Relaxed structures: NiPo

One point defect at a time was put into NiPo: Po vacancy; Po interstitial. The perfect cell has 32 atoms. In each cell the atoms and the lattice relaxed.

NiPo (P63/mmc), relaxed in r2SCAN+rVV10:
{"group": "P6_3/mmc", "cell": {"a": 4.147, "c": 5.339}, "sites": [["Ni", "2a", 0, 0, 0], ["Po", "2c", "1/3", "2/3", 0.25]]}

A neutral Po vacancy in NiPo (P63/mmc), 32-atom cell, relaxed in r2SCAN:
{"group": "P-6m2", "cell": {"a": 8.315, "c": 10.611}, "sites": [["Ni", "2h", "1/3", "2/3", 0.1255], ["Ni", "2h", "1/3", "2/3", 0.3692], ["Ni", "6n", 0.3321, 0.166, 0.3759], ["Ni", "6n", 0.3506, 0.1753, 0.1265], ["Po", "1b", 0, 0, 0.5], ["Po", "2i", "2/3", "1/3", 0.2588], ["Po", "3j", 0.5012, 0.0025, 0], ["Po", "3k", 0.0067, 0.5034, 0.5], ["Po", "6n", 0.1608, 0.3215, 0.2389]]}

A neutral Po vacancy in NiPo (P63/mmc), 32-atom cell, relaxed in PBEsol:
{"group": "P-6m2", "cell": {"a": 8.28, "c": 10.386}, "sites": [["Ni", "2h", "1/3", "2/3", 0.126], ["Ni", "2h", "1/3", "2/3", 0.3701], ["Ni", "6n", 0.3325, 0.1662, 0.3756], ["Ni", "6n", 0.3481, 0.174, 0.1254], ["Po", "1b", 0, 0, 0.5], ["Po", "2i", "2/3", "1/3", 0.2572], ["Po", "3j", 0.5004, 0.0008, 0], ["Po", "3k", 0.0061, 0.5031, 0.5], ["Po", "6n", 0.1609, 0.3218, 0.2397]]}

A neutral Po vacancy in NiPo (P63/mmc), 32-atom cell, relaxed in r2SCAN+rVV10:
{"group": "P-6m2", "cell": {"a": 8.278, "c": 10.539}, "sites": [["Ni", "2h", "1/3", "2/3", 0.1252], ["Ni", "2h", "1/3", "2/3", 0.3688], ["Ni", "6n", 0.3322, 0.1661, 0.3758], ["Ni", "6n", 0.3492, 0.1746, 0.1261], ["Po", "1b", 0, 0, 0.5], ["Po", "2i", "2/3", "1/3", 0.2583], ["Po", "3j", 0.501, 0.0021, 0], ["Po", "3k", 0.0069, 0.5034, 0.5], ["Po", "6n", 0.1607, 0.3215, 0.2389]]}

A neutral Po interstitial in NiPo (P63/mmc), 32-atom cell, relaxed in r2SCAN:
{"group": "P-6m2", "cell": {"a": 8.478, "c": 11.128}, "sites": [["Ni", "2i", "2/3", "1/3", 0.169], ["Ni", "2i", "2/3", "1/3", 0.3865], ["Ni", "6n", 0.1685, 0.3371, 0.3787], ["Ni", "6n", 0.1718, 0.3436, 0.1207], ["Po", "1a", 0, 0, 0], ["Po", "1c", "1/3", "2/3", 0], ["Po", "1d", "1/3", "2/3", 0.5], ["Po", "2g", 0, 0, 0.2803], ["Po", "3j", 0.4095, 0.2048, 0], ["Po", "3k", 0.3384, 0.1692, 0.5], ["Po", "6n", 0.0114, 0.5057, 0.2577]]}

A neutral Po interstitial in NiPo (P63/mmc), 32-atom cell, relaxed in PBEsol:
{"group": "P-6m2", "cell": {"a": 8.432, "c": 10.9}, "sites": [["Ni", "2i", "2/3", "1/3", 0.1688], ["Ni", "2i", "2/3", "1/3", 0.3866], ["Ni", "6n", 0.1686, 0.3373, 0.378], ["Ni", "6n", 0.1697, 0.3395, 0.1215], ["Po", "1a", 0, 0, 0], ["Po", "1c", "1/3", "2/3", 0], ["Po", "1d", "1/3", "2/3", 0.5], ["Po", "2g", 0, 0, 0.2824], ["Po", "3j", 0.4079, 0.2039, 0], ["Po", "3k", 0.3389, 0.1695, 0.5], ["Po", "6n", 0.0114, 0.5057, 0.2569]]}

A neutral Po interstitial in NiPo (P63/mmc), 32-atom cell, relaxed in r2SCAN+rVV10:
{"group": "P-6m2", "cell": {"a": 8.439, "c": 11.064}, "sites": [["Ni", "2i", "2/3", "1/3", 0.1689], ["Ni", "2i", "2/3", "1/3", 0.3864], ["Ni", "6n", 0.1685, 0.337, 0.3788], ["Ni", "6n", 0.1717, 0.3433, 0.121], ["Po", "1a", 0, 0, 0], ["Po", "1c", "1/3", "2/3", 0], ["Po", "1d", "1/3", "2/3", 0.5], ["Po", "2g", 0, 0, 0.2805], ["Po", "3j", 0.4093, 0.2046, 0], ["Po", "3k", 0.3388, 0.1694, 0.5], ["Po", "6n", 0.0116, 0.5058, 0.2575]]}
